Relaxed point defects in Ca4As2O (I4/mmm)

Each is one defect in a periodic cell, named by the atoms that it adds and removes. Nearby atoms may have rearranged, and its site needn't be the most stable one. Unless it was free, the lattice is the bulk crystal's, which may come from another functional.

Ge in place of one As atom (As13Ca28GeO7, charge +2, atomic moments summing to 1.3 μB), relaxed in HSE06:
49
Lattice="9.0696 -4.5348 0 2.2674 6.8022 -7.6928 2.2674 6.8022 7.6928" pbc="T T T"
Ca 6.809 4.534 -7.686
As 9.08 4.515 -5.583
As 4.533 4.562 -5.581
Ca 2.274 6.792 -5.219
Ca 6.866 2.255 -5.056
Ca 6.748 6.813 -5.051
Ca 8.941 -0.139 -2.634
Ca 4.672 4.393 -2.645
Ca 8.939 4.676 -2.638
Ca 4.675 9.202 -2.639
Ge 2.269 6.807 -2.16
As 2.281 2.311 -2.109
As 6.869 2.261 -2.106
As 6.747 6.803 -2.107
As 11.333 6.755 -2.111
Ca 9.059 -2.276 -0.01
Ca 2.283 0.008 -0.037
O 4.544 0 -0.03
Ca 6.8 -0.021 0.028
O 9.076 -0.004 -0.042
Ca 4.558 2.257 0.018
O 4.534 4.537 -0.015
Ca 6.805 4.534 0.032
O 9.075 4.535 -0.024
Ca 9.051 6.813 0.027
O 4.535 9.07 -0.037
Ca 6.813 9.09 0.029
O 9.07 9.07 -0.021
Ca 11.331 9.057 -0.033
Ca 4.553 11.341 -0.018
Ca 9.004 2.261 0.07
Ca 2.269 4.455 0.074
Ca 11.339 4.616 0.073
Ca 4.607 6.809 0.073
As 11.334 2.271 2.022
As 2.258 2.244 2.118
As 6.796 2.259 2.117
As 6.812 6.811 2.119
As 11.353 6.82 2.119
Ca 9.039 -0.062 2.666
Ca 4.578 4.534 2.65
Ca 9.028 4.533 2.652
Ca 4.571 9.127 2.661
Ca 2.276 6.801 5.009
Ca 6.794 2.279 5.052
Ca 6.821 6.791 5.056
As 9.072 4.5 5.577
As 4.548 4.555 5.582
O 2.272 6.8 7.687

Ge in place of one As atom (As13Ca28GeO7, charge +1, atomic moments summing to 0.9 μB), relaxed in HSE06:
49
Lattice="9.0696 -4.5348 0 2.2674 6.8022 -7.6928 2.2674 6.8022 7.6928" pbc="T T T"
As 9.064 4.528 -5.606
As 4.527 4.561 -5.575
Ca 11.279 2.277 -5.155
Ca 6.829 2.255 -5.06
Ca 6.776 6.793 -5.05
Ca 8.974 -0.045 -2.654
Ca 8.99 4.566 -2.656
Ca 4.641 4.464 -2.629
Ca 4.657 9.146 -2.627
As 2.276 2.312 -2.108
As 6.803 2.261 -2.103
Ge 2.292 6.79 -2.142
As 6.806 6.799 -2.105
As 11.349 6.75 -2.114
Ca 9.062 -2.265 -0.028
Ca 2.272 0.009 -0.009
O 4.534 -0.001 -0.02
Ca 6.797 -0.015 0.014
O 9.077 0.004 -0.033
Ca 4.551 2.259 0.018
Ca 9.017 2.261 0.044
O 4.549 4.527 0.038
Ca 6.811 4.536 0.027
O 9.083 4.523 -0.019
Ca 4.579 6.803 0.029
Ca 9.067 6.799 -0.005
O 4.549 9.076 0.005
Ca 6.816 9.075 0.027
O 9.073 9.066 -0.016
Ca 11.33 9.064 -0.036
Ca 4.552 11.342 -0.009
Ca 2.28 4.492 0.057
Ca 11.351 4.578 0.052
As 2.249 2.251 2.123
As 6.801 2.259 2.115
As 11.328 2.272 2.062
As 6.823 6.808 2.115
As 11.338 6.815 2.097
Ca 4.568 4.545 2.639
Ca 9.055 4.536 2.645
Ca 9.052 -0.045 2.654
Ca 4.561 9.108 2.652
Ca 6.795 2.265 5.048
Ca 2.274 6.801 5.028
Ca 6.817 6.812 5.054
As 4.547 4.545 5.581
As 9.07 4.518 5.573
O 11.335 2.271 7.677
Ca 6.802 4.535 7.688

Ge in place of one As atom (As13Ca28GeO7, atomic moments summing to 0.4 μB), relaxed in HSE06:
49
Lattice="9.0696 -4.5348 0 2.2674 6.8022 -7.6928 2.2674 6.8022 7.6928" pbc="T T T"
O 2.269 6.802 -7.631
As 4.537 4.545 -5.584
As 9.057 4.539 -5.609
Ca 6.813 2.259 -5.065
Ca 11.305 2.288 -5.112
Ca 6.794 6.787 -5.056
Ca 9.07 -0.01 -2.669
Ca 9.075 4.537 -2.669
Ca 4.55 9.093 -2.656
Ca 4.561 4.499 -2.637
As 2.268 2.23 -2.123
As 6.791 2.253 -2.114
Ge 2.287 6.789 -2.111
As 6.825 6.797 -2.116
As 11.361 6.828 -2.125
Ca 9.071 -2.275 -0.021
Ca 2.27 0 -0.008
O 4.537 -0.009 -0.009
Ca 6.802 -0.015 -0.009
O 9.071 -0.014 0.036
Ca 4.549 2.253 -0.002
Ca 9.048 2.254 -0.009
Ca 2.279 4.5 -0.012
O 4.554 4.517 0.035
Ca 6.816 4.529 -0.01
O 9.085 4.528 -0.006
Ca 11.356 4.565 -0.015
Ca 4.567 6.799 -0.01
Ca 9.075 6.801 -0.019
O 4.554 9.08 0.042
Ca 6.814 9.07 -0.006
O 9.075 9.068 -0.001
Ca 11.34 9.068 -0.023
Ca 4.549 11.344 -0.006
As 11.335 2.274 2.04
As 2.273 2.259 2.102
As 6.805 2.268 2.095
As 6.819 6.8 2.099
As 11.332 6.807 2.089
Ca 9.066 -0.021 2.61
Ca 4.552 4.525 2.613
Ca 9.071 4.54 2.614
Ca 4.553 9.08 2.614
Ca 6.819 2.26 5.033
Ca 2.276 6.796 4.994
Ca 6.801 6.804 5.04
As 4.54 4.531 5.573
As 9.086 4.523 5.566
Ca 6.804 4.53 7.681

Ge in place of one As atom (As13Ca28GeO7, charge -1), relaxed in HSE06:
49
Lattice="9.0696 -4.5348 0 2.2674 6.8022 -7.6928 2.2674 6.8022 7.6928" pbc="T T T"
As 4.554 4.518 -5.614
As 9.056 4.554 -5.609
Ca 6.797 2.267 -5.053
Ca 6.81 6.797 -5.051
Ca 2.275 6.798 -5.034
Ca 9.135 0.073 -2.665
Ca 9.128 4.473 -2.658
Ca 4.483 4.6 -2.655
Ca 4.476 9.002 -2.659
As 2.269 2.237 -2.113
As 6.775 2.262 -2.104
Ge 2.274 6.798 -2.117
As 6.842 6.803 -2.105
As 11.347 6.824 -2.104
Ca 9.081 -2.264 -0.008
Ca 2.272 -0.002 0.004
O 4.539 0 -0.002
Ca 6.808 0.009 -0.013
Ca 4.531 2.271 -0.009
Ca 9.091 2.266 -0.01
O 4.545 4.53 0.04
Ca 6.806 4.535 -0.013
Ca 11.341 4.507 -0.015
Ca 2.271 4.557 -0.016
Ca 4.521 6.801 -0.01
Ca 9.08 6.796 -0.009
Ca 6.804 9.059 -0.013
O 9.073 9.068 0
Ca 11.34 9.071 0.006
Ca 4.534 11.331 -0.006
O 9.067 -0.007 0.059
O 9.068 4.538 0.056
O 4.545 9.075 0.051
As 2.279 2.275 2.084
As 6.799 2.266 2.108
As 2.271 6.802 2.145
As 6.805 6.807 2.111
As 11.33 6.796 2.085
Ca 9.082 -0.005 2.63
Ca 4.528 4.523 2.634
Ca 9.084 4.537 2.632
Ca 4.531 9.066 2.632
Ca 6.814 2.261 5.046
Ca 2.269 6.805 5.066
Ca 6.799 6.811 5.05
As 4.544 4.525 5.583
As 9.07 4.54 5.588
Ca 6.805 4.533 7.684
O 2.271 6.801 7.676

Ge in place of one As atom (As13Ca28GeO7, charge +3), relaxed in HSE06:
49
Lattice="9.0696 -4.5348 0 2.2674 6.8022 -7.6928 2.2674 6.8022 7.6928" pbc="T T T"
Ca 6.817 4.582 -7.607
O 11.335 2.345 -7.461
As 4.466 4.582 -5.451
As 9.081 4.618 -5.513
Ca 6.831 2.287 -5.011
Ca 11.37 2.667 -5.039
Ca 6.774 6.95 -5.02
Ge 2.256 4.487 -3.84
Ca 8.926 4.782 -2.587
Ca 4.713 9.355 -2.574
Ca 8.662 -0.063 -2.537
Ca 4.933 4.499 -2.547
As 2.246 2.271 -2.152
As 6.831 2.282 -2.062
As 6.81 6.905 -2.073
As 11.379 6.853 -2.038
O 9.058 0.054 -0.15
O 4.549 4.584 -0.175
Ca 2.265 4.517 -0.054
O 9.093 4.567 -0.129
Ca 4.589 6.824 -0.056
Ca 9.044 -2.214 -0.012
Ca 4.548 2.312 0.014
Ca 9.008 2.301 0.032
O 4.524 9.086 -0.029
Ca 6.776 0.045 0.144
Ca 2.257 0.051 0.067
O 4.515 0.051 0.146
Ca 6.826 4.567 0.103
Ca 11.337 4.649 0.061
Ca 9.046 6.861 0.05
Ca 6.806 9.122 0.082
Ca 11.339 9.111 0.091
O 9.066 9.119 0.202
Ca 4.535 11.401 0.175
As 11.317 2.255 1.987
As 6.822 2.34 2.147
As 2.28 2.393 2.135
As 6.812 6.777 2.133
As 11.324 6.778 2.218
Ca 4.513 8.694 2.596
Ca 9.087 0.03 2.727
Ca 9.029 4.511 2.724
Ca 4.547 4.581 2.705
Ca 11.288 2.248 5.02
Ca 6.811 2.325 5.077
Ca 6.806 6.797 5.079
As 9.005 4.511 5.655
As 4.546 4.624 5.68
